Relaxed structures from a DFT study of an O vacancy near the interface of amorphous HfO2 on monolayer WSe2

They can include metastable forms and reference structures, such as a clean host or a free molecule. Learned potentials proposed many of the starting structures, and made any amorphous part.

A periodic cell (H8Hf50O103Se32W16, charge +2), relaxed in HSE06+D3(BJ):
209
Lattice="13.1978 0 0 0 11.4296 0 0 0 20.1295" pbc="T T T"
Se 8.589 0.732 1.593
Se 11.893 0.723 1.624
Se 0.333 3.578 1.628
Se 6.895 3.578 1.579
Se 10.244 3.572 1.596
Se 5.201 6.439 1.629
Se 8.552 6.463 1.583
Se 11.883 6.455 1.595
Se 0.332 9.308 1.641
Se 6.927 9.335 1.627
Se 10.244 9.321 1.612
Se 1.957 0.722 1.672
Se 5.24 0.756 1.656
Se 3.587 3.561 1.67
Se 1.956 6.452 1.652
Se 3.576 9.34 1.673
W 8.571 2.644 3.224
W 6.908 5.488 3.221
W 10.223 5.496 3.225
W 8.581 8.368 3.242
W 1.952 2.623 3.32
W 11.873 2.631 3.27
W 5.273 2.663 3.291
W 0.299 5.49 3.275
W 3.586 5.476 3.296
W 11.869 8.347 3.27
W 1.961 8.353 3.311
W 5.255 8.372 3.254
W 0.313 11.199 3.312
W 3.61 11.217 3.328
W 6.939 11.236 3.26
W 10.228 11.22 3.268
Se 11.856 0.739 4.943
Se 5.31 0.758 4.946
Se 8.581 0.761 4.91
Se 0.288 3.598 4.944
Se 6.962 3.614 4.883
Se 10.205 3.604 4.89
Se 1.934 6.435 4.943
Se 8.565 6.443 4.861
Se 11.839 6.439 4.917
Se 5.274 6.454 4.875
Se 6.928 9.315 4.897
Se 10.215 9.307 4.918
Se 1.956 0.72 4.978
Se 3.606 3.581 4.958
Se 0.3 9.287 4.956
Se 3.631 9.294 4.958
H 6.004 6.492 7.08
H 2.957 5.623 7.234
O 5.527 3.447 7.357
H 8.44 7.08 7.373
H 0.428 0.321 7.547
O 3.654 6.04 7.748
O 0.185 10.832 7.725
O 1.041 2.099 7.763
O 11.023 2.492 7.836
O 6.301 6.199 7.952
O 8.382 7.759 8.054
Hf 6.058 1.736 8.162
O 2.855 9.413 8.207
O 4.098 0.98 8.28
O 8.06 1.35 8.521
O 13.14 5.023 8.467
Hf 12.751 3.149 8.59
O 1.141 7.613 8.576
Hf 5.111 4.684 8.839
O 11.978 8.573 8.877
Hf 2.475 1.902 9.082
O 10.692 6.35 9.059
Hf 3.133 7.549 9.07
Hf 0.752 9.601 9.085
O 6.094 11.219 9.059
O 5.138 8.676 9.177
O 3.266 3.838 9.251
Hf 10.027 8.216 9.324
Hf 4.141 10.525 9.297
Hf 9.975 2.013 9.364
Hf 12.755 6.679 9.494
Hf 6.769 7.497 9.516
O 8.824 3.707 9.729
O 9.918 11.224 9.741
O 5.894 2.854 9.798
O 2.188 11.417 9.817
O 8.159 9.197 9.942
Hf 7.87 11.241 9.974
O 4.555 6.435 10.132
O 0.887 2.885 10.219
O 11.836 1.29 10.257
O 11.353 3.596 10.324
O 6.62 5.331 10.363
O 2.015 6.169 10.63
O 2.385 9.007 10.631
Hf 9.966 5.159 10.651
O 8.885 7.021 10.786
O 13.165 10.493 10.891
Hf 2.407 4.226 11.096
O 0.075 7.912 11.127
O 8.394 1.442 11.214
O 3.247 2.128 11.157
Hf 7.332 3.379 11.16
O 10.598 8.959 11.202
Hf 11.275 11.032 11.271
O 11.666 6.006 11.4
O 4.337 10.761 11.394
O 6.474 7.893 11.606
Hf 12.667 2.555 11.754
O 7.104 10.52 11.787
Hf 1.808 10.899 11.826
Hf 5.373 6.115 11.99
Hf 1.886 7.639 12.101
Hf 8.508 8.725 12.081
O 8.875 4.411 12.23
O 3.896 4.743 12.326
O 0.877 4.118 12.396
Hf 4.433 1.267 12.462
O 6.327 1.957 12.456
O 0.845 1.172 12.573
Hf 11.851 7.599 12.599
O 3.937 7.823 12.594
O 11.397 1.083 12.748
Hf 5.385 9.393 12.702
O 6.382 4.462 12.78
O 9.416 10.661 12.852
Hf 7.666 0.568 13.196
O 11.654 3.654 13.232
O 1.486 9.384 13.172
O 2.994 0.145 13.384
O 0.535 6.871 13.445
O 9.926 8.043 13.475
O 12.115 9.457 13.623
O 5.638 11.31 13.697
O 7.259 8.918 13.753
O 8.713 2.318 13.948
O 3.692 2.512 13.975
Hf 13.129 4.933 14.005
Hf 7.997 4.324 14.101
Hf 10.674 2.198 14.229
O 11.489 6.215 14.23
O 8.119 6.337 14.241
O 5.437 6.419 14.154
Hf 1.866 1.528 14.391
Hf 4.492 4.347 14.405
O 2.974 5.599 14.61
Hf 10.396 9.952 14.554
O 0.453 2.919 14.726
O 4.97 9.037 14.74
Hf 0.51 9.364 15.054
O 7.644 0.095 15.236
O 10.368 0.45 15.287
O 6.394 3.948 15.26
Hf 9.85 6.681 15.254
Hf 3.67 7.322 15.268
Hf 6.785 7.623 15.266
O 1.155 11.281 15.421
O 9.616 4.526 15.544
Hf 5.634 10.803 15.662
O 9.533 8.657 15.832
O 2.333 8.765 15.776
O 0.208 5.053 15.987
O 11.431 2.514 16.112
O 11.827 9.995 16.115
O 2.158 2.129 16.443
O 4.242 3.919 16.528
O 5.282 7.123 16.529
O 0.123 7.832 16.453
O 8.046 6.702 16.682
O 6.017 1.199 16.805
Hf 0.185 3.097 16.808
O 6.696 9.462 16.774
O 3.978 11.151 16.868
Hf 8.183 0.792 17.125
O 8.076 2.852 17.134
O 2.971 6.624 17.095
Hf 11.37 0.381 17.161
Hf 6.141 3.422 17.225
O 10.803 6.92 17.226
Hf 10.057 3.556 17.34
Hf 1.916 0.184 17.378
Hf 12.655 6.138 17.483
O 9.479 10.675 17.474
O 13.195 1.125 17.605
Hf 10.369 8.919 17.7
Hf 1.763 8.112 17.8
O 11.837 4.278 17.933
O 10.006 1.63 18.008
Hf 3.109 3.187 18.061
O 1.27 10 18.235
O 1.295 3.85 18.266
O 6.316 5.155 18.274
Hf 4.63 6.525 18.321
Hf 4.971 0.582 18.535
Hf 7.9 6.437 18.576
O 7.182 0.131 18.74
O 11.688 10.23 18.676
O 2.984 1.21 18.779
O 5.081 2.638 18.761
O 0.592 6.909 18.849
O 8.785 8.339 18.829
Hf 6.958 9.517 18.77
H 12.65 10.076 18.753
O 9.237 4.846 18.858
O 3.546 8.147 19.003
O 6.296 7.587 19.062
O 3.509 4.987 19.177
H 4.067 8.969 19.231
O 5.131 10.139 19.242
H 2.603 5.292 19.342
H 9.652 4.665 19.715

A periodic cell (H8Hf50O103Se32W16, charge +1, net moment 1 μB), relaxed in HSE06+D3(BJ):
209
Lattice="13.1978 0 0 0 11.4296 0 0 0 20.1295" pbc="T T T"
Se 8.671 0.681 1.539
Se 6.987 3.529 1.532
Se 10.333 3.525 1.548
Se 8.653 6.411 1.525
Se 7.011 9.279 1.549
Se 2.022 0.671 1.617
Se 5.322 0.705 1.592
Se 11.965 0.681 1.583
Se 0.399 3.53 1.59
Se 3.658 3.508 1.609
Se 2.028 6.397 1.606
Se 5.29 6.387 1.558
Se 11.974 6.382 1.58
Se 0.399 9.254 1.59
Se 3.648 9.291 1.603
Se 10.325 9.266 1.56
W 5.349 2.608 3.229
W 8.66 2.59 3.181
W 11.944 2.581 3.238
W 0.386 5.433 3.248
W 3.666 5.428 3.232
W 6.997 5.447 3.163
W 10.3 5.438 3.189
W 5.335 8.325 3.178
W 8.658 8.314 3.184
W 11.947 8.29 3.227
W 7.015 11.181 3.199
W 10.303 11.164 3.22
W 2.025 2.57 3.268
W 2.038 8.304 3.252
W 0.388 11.147 3.264
W 3.687 11.168 3.261
Se 7.034 3.564 4.825
Se 5.35 6.411 4.797
Se 8.639 6.397 4.815
Se 6.999 9.261 4.832
Se 2.037 0.665 4.925
Se 5.384 0.706 4.885
Se 8.652 0.701 4.857
Se 11.929 0.681 4.899
Se 0.373 3.539 4.909
Se 3.684 3.533 4.892
Se 10.278 3.549 4.859
Se 2.026 6.393 4.888
Se 11.919 6.386 4.884
Se 0.382 9.234 4.908
Se 3.716 9.246 4.88
Se 10.288 9.251 4.867
H 5.793 6.667 6.99
H 2.743 5.459 7.247
O 5.531 3.425 7.342
H 8.495 6.991 7.318
H 0.335 0.222 7.578
O 3.495 5.916 7.635
O 0.969 2.043 7.791
O 0.066 10.744 7.77
O 11.001 2.483 7.881
O 6.027 6.372 7.88
O 3.203 9.306 7.92
O 8.419 7.645 8.021
Hf 6.012 1.708 8.154
O 4.083 0.957 8.28
O 13.157 5 8.442
O 8.023 1.341 8.536
O 1.088 7.67 8.521
Hf 12.732 3.13 8.635
Hf 4.971 4.71 8.729
Hf 3.076 7.58 8.871
O 11.905 8.531 8.884
O 6.08 11.122 8.967
Hf 2.431 1.836 9.074
O 10.686 6.256 9.085
Hf 0.536 9.584 9.235
Hf 4.126 10.442 9.241
O 3.234 3.707 9.26
Hf 9.976 1.995 9.409
Hf 10.015 8.123 9.35
O 5.103 8.521 9.42
Hf 12.782 6.619 9.531
Hf 6.824 7.473 9.474
O 8.809 3.731 9.719
O 2.12 11.292 9.66
O 5.825 2.816 9.809
O 9.911 11.245 9.811
O 8.163 9.139 9.89
Hf 7.863 11.178 9.902
O 6.381 5.521 10.126
O 3.919 6.067 10.21
O 11.786 1.349 10.328
O 0.887 2.917 10.26
O 11.379 3.659 10.368
O 2.384 8.938 10.382
Hf 9.995 5.133 10.709
O 1.422 6.157 10.705
O 8.842 6.944 10.824
O 13.144 10.68 10.948
Hf 2.321 4.416 11.008
Hf 7.328 3.265 11.068
O 13.152 8.153 11.074
O 8.325 1.387 11.185
O 3.086 1.749 11.154
O 10.503 8.959 11.213
O 11.657 6.111 11.394
O 4.264 10.72 11.364
Hf 11.22 11.097 11.427
O 6.418 7.81 11.613
O 7.072 10.466 11.699
Hf 1.838 11.257 11.741
Hf 12.674 2.677 11.854
Hf 5.161 6.093 11.855
Hf 1.754 7.799 11.977
Hf 8.465 8.694 12.104
O 8.987 4.078 12.272
O 3.792 4.627 12.373
O 6.434 4.558 12.422
O 3.813 7.798 12.441
Hf 4.461 1.293 12.499
O 0.93 4.177 12.467
O 6.393 2.014 12.572
Hf 11.746 7.703 12.623
Hf 5.264 9.34 12.584
O 0.774 1.282 12.728
O 11.237 1.287 12.75
O 9.375 10.638 12.899
O 1.511 9.63 12.983
Hf 7.64 0.436 13.119
O 3.017 0.254 13.408
O 11.845 3.742 13.398
O 0.479 7.188 13.489
O 9.804 8.077 13.53
O 11.942 9.65 13.472
O 5.601 11.261 13.585
O 7.137 8.933 13.73
Hf 7.788 4.335 13.921
O 3.747 2.538 13.995
O 5.212 6.303 14.047
O 11.494 6.235 14.146
O 8.003 6.27 14.091
Hf 10.525 2.479 14.231
Hf 0.109 5.117 14.196
Hf 1.937 1.655 14.491
Hf 4.25 4.431 14.476
O 2.614 5.643 14.579
O 4.735 9.014 14.615
Hf 0.478 9.662 14.746
Hf 10.294 10.053 14.785
O 0.736 3.218 14.917
O 6.217 3.879 15.067
O 9.516 4.164 15.089
Hf 6.601 7.563 15.123
O 7.637 11.414 15.103
O 10.129 0.716 15.227
Hf 9.803 6.527 15.159
Hf 3.394 7.354 15.257
O 1.347 11.334 15.402
Hf 5.585 10.756 15.564
O 1.814 8.553 15.735
O 12.059 10.442 15.793
O 10.249 8.348 15.947
O 11.489 2.601 16.062
O 13.106 5.232 16.232
O 7.963 6.879 16.439
O 5.106 7.106 16.38
O 2.338 2.104 16.502
O 4.208 4.053 16.558
O 6.601 9.355 16.587
O 6.033 1.131 16.657
O 3.992 11.071 16.826
Hf 8.315 0.748 16.927
O 8.1 2.82 16.892
Hf 0.198 3.251 16.943
O 10.23 5.741 16.994
O 9.707 10.566 17.007
Hf 11.412 0.547 17.063
Hf 6.179 3.41 17.076
O 2.855 6.669 17.066
O 12.651 7.974 17.21
Hf 10.053 3.674 17.264
Hf 1.953 0.171 17.422
O 0.085 1.186 17.542
O 9.97 1.626 17.948
Hf 1.514 8 17.867
Hf 10.768 8.806 17.874
O 6.434 5.164 18.008
Hf 3.194 3.143 18.115
Hf 12.275 6.07 18.077
O 11.842 4.012 18.204
Hf 4.666 6.497 18.215
Hf 8.142 6.462 18.341
O 1.355 9.966 18.294
Hf 5.066 0.527 18.435
O 1.388 3.746 18.412
O 7.327 0.009 18.512
O 8.768 8.434 18.587
Hf 6.973 9.42 18.581
O 11.766 10.489 18.597
O 5.211 2.604 18.655
O 3.108 1.145 18.8
H 12.717 10.366 18.775
O 8.97 4.584 18.896
O 6.398 7.475 18.904
O 3.52 8.075 18.934
O 0.752 6.583 18.984
O 10.926 7.19 19.011
O 3.569 5.01 19.142
H 3.981 8.902 19.194
O 5.198 10.129 19.188
H 2.655 5.321 19.276
H 8.465 4.024 19.495

A periodic cell (H8Hf50O103Se32W16), relaxed in HSE06+D3(BJ):
209
Lattice="13.1978 0 0 0 11.4296 0 0 0 20.1295" pbc="T T T"
Se 6.969 3.535 1.546
Se 8.639 6.423 1.544
Se 2.011 0.675 1.632
Se 5.306 0.707 1.614
Se 8.655 0.685 1.556
Se 11.95 0.687 1.599
Se 0.383 3.535 1.595
Se 3.645 3.514 1.618
Se 10.319 3.532 1.559
Se 2.012 6.408 1.61
Se 5.278 6.399 1.575
Se 11.95 6.399 1.574
Se 0.384 9.262 1.604
Se 3.636 9.297 1.624
Se 6.994 9.285 1.576
Se 10.305 9.272 1.579
W 5.332 2.616 3.245
W 8.646 2.597 3.192
W 11.93 2.59 3.249
W 0.365 5.442 3.247
W 3.651 5.434 3.24
W 10.288 5.446 3.199
W 6.982 5.453 3.178
W 5.318 8.331 3.205
W 8.641 8.321 3.209
W 11.931 8.297 3.24
W 7.001 11.187 3.221
W 10.289 11.172 3.236
W 2.01 2.578 3.276
W 2.023 8.311 3.268
W 0.373 11.154 3.28
W 3.671 11.173 3.284
Se 7.022 3.571 4.838
Se 5.333 6.41 4.817
Se 8.627 6.398 4.831
Se 2.019 0.678 4.94
Se 5.368 0.717 4.904
Se 8.641 0.712 4.874
Se 11.915 0.691 4.914
Se 3.665 3.542 4.903
Se 0.358 3.552 4.914
Se 10.264 3.558 4.869
Se 2.006 6.392 4.894
Se 11.906 6.392 4.893
Se 0.365 9.241 4.921
Se 3.694 9.25 4.913
Se 6.984 9.267 4.858
Se 10.276 9.259 4.886
H 5.817 6.674 7.048
H 2.84 5.693 7.178
O 5.476 3.43 7.276
H 8.506 7.022 7.329
H 0.397 0.327 7.544
O 3.553 6.081 7.695
O 0.163 10.83 7.7
O 0.972 2.063 7.771
O 10.979 2.518 7.812
O 6.142 6.322 7.885
O 8.428 7.704 8.005
Hf 5.974 1.726 8.11
O 2.841 9.372 8.196
O 4.044 0.952 8.28
O 7.978 1.358 8.463
O 13.113 5.009 8.5
Hf 12.708 3.13 8.614
O 1.068 7.65 8.55
Hf 5.013 4.712 8.725
O 11.957 8.604 8.911
O 6.049 11.136 8.943
Hf 2.419 1.882 9.091
O 3.196 3.788 9.141
O 10.703 6.354 9.054
Hf 3.015 7.514 9.117
Hf 0.676 9.626 9.107
Hf 9.938 2.03 9.34
Hf 10.036 8.214 9.326
O 5.028 8.52 9.33
Hf 4.093 10.473 9.286
Hf 6.847 7.48 9.481
O 8.786 3.752 9.625
Hf 12.768 6.661 9.566
O 5.826 2.894 9.723
O 9.877 11.244 9.708
O 2.129 11.387 9.812
O 8.146 9.189 9.86
Hf 7.821 11.221 9.884
O 11.813 1.331 10.191
O 0.871 2.911 10.227
O 6.503 5.493 10.169
O 4.096 6.041 10.215
O 11.308 3.618 10.328
Hf 9.95 5.164 10.632
O 1.656 6.216 10.613
O 2.279 9.016 10.62
O 8.832 7.017 10.749
O 13.073 10.558 10.907
Hf 7.319 3.32 11.032
Hf 2.387 4.338 11.007
O 8.359 1.447 11.096
O 3.214 2.112 11.123
O 13.147 8.003 11.194
O 10.518 8.984 11.22
O 4.319 10.761 11.347
Hf 11.187 11.118 11.287
O 11.606 6.049 11.403
O 6.411 7.848 11.575
O 7.098 10.51 11.701
Hf 12.654 2.627 11.786
Hf 1.704 10.963 11.839
Hf 5.247 6.072 11.899
Hf 1.743 7.714 12.135
Hf 8.48 8.762 12.076
O 8.895 4.264 12.157
Hf 4.406 1.284 12.442
O 6.33 1.954 12.405
O 0.897 4.188 12.384
O 3.793 4.672 12.386
O 6.38 4.476 12.502
O 3.848 7.798 12.473
O 11.208 1.264 12.628
Hf 5.311 9.375 12.602
O 0.74 1.2 12.652
Hf 11.727 7.636 12.663
O 9.385 10.64 12.891
Hf 7.686 0.55 13.145
O 1.393 9.459 13.167
O 2.952 0.172 13.339
O 11.772 3.686 13.305
O 9.762 8.051 13.526
O 0.449 7.027 13.567
O 5.604 11.286 13.609
O 7.184 8.923 13.705
O 11.968 9.464 13.719
Hf 7.852 4.158 13.941
O 3.676 2.468 13.988
Hf 0.005 5.004 14.102
O 7.991 6.167 14.14
O 11.427 6.171 14.143
O 5.258 6.292 14.072
Hf 10.51 2.371 14.195
Hf 4.275 4.351 14.429
Hf 1.856 1.521 14.457
O 2.717 5.609 14.589
O 4.849 8.999 14.619
O 0.653 3.09 14.829
Hf 10.287 9.965 14.77
O 7.655 0.046 15.117
O 10.382 0.592 15.142
O 6.228 3.811 15.065
O 9.589 4.197 15.134
Hf 6.649 7.529 15.074
Hf 0.376 9.35 15.111
Hf 9.75 6.463 15.169
Hf 3.537 7.303 15.246
O 1.208 11.241 15.442
Hf 5.606 10.767 15.561
O 2.179 8.661 15.772
O 10.209 8.298 15.978
O 11.459 2.594 16.099
O 13.132 5.144 16.115
O 11.943 10.214 16.114
O 5.215 7.133 16.418
O 2.268 2.078 16.471
O 4.212 3.991 16.534
O 7.956 6.916 16.456
O 6.651 9.421 16.622
O 6.04 1.149 16.691
O 13.1 7.897 16.675
O 3.999 11.097 16.813
O 8.094 2.873 16.925
Hf 0.201 3.208 16.892
Hf 8.235 0.789 16.992
O 9.551 10.63 17.014
Hf 11.381 0.572 17.051
Hf 6.16 3.385 17.075
O 10.15 5.803 17.094
O 2.974 6.585 17.063
Hf 10.077 3.707 17.265
Hf 1.912 0.147 17.401
O 0.049 1.174 17.574
Hf 12.399 6.158 17.823
Hf 1.708 7.999 17.814
Hf 10.628 8.972 17.846
O 9.937 1.645 17.948
O 6.446 5.146 18.022
Hf 3.174 3.12 18.076
O 11.888 4.126 18.139
Hf 4.72 6.463 18.221
Hf 8.133 6.422 18.319
O 1.371 9.938 18.281
Hf 5.033 0.515 18.443
O 1.385 3.759 18.36
O 7.28 0.045 18.592
Hf 6.984 9.427 18.586
O 5.186 2.588 18.668
O 8.806 8.409 18.657
O 11.585 10.612 18.727
O 3.077 1.136 18.788
O 11.31 7.471 18.831
O 8.983 4.586 18.949
O 0.79 6.619 18.855
O 6.433 7.477 18.928
O 3.608 8.053 18.959
H 12.509 10.479 18.982
O 3.597 4.967 19.143
H 2.684 5.29 19.243
H 4.091 8.887 19.184
O 5.196 10.102 19.193
H 8.458 4.008 19.511
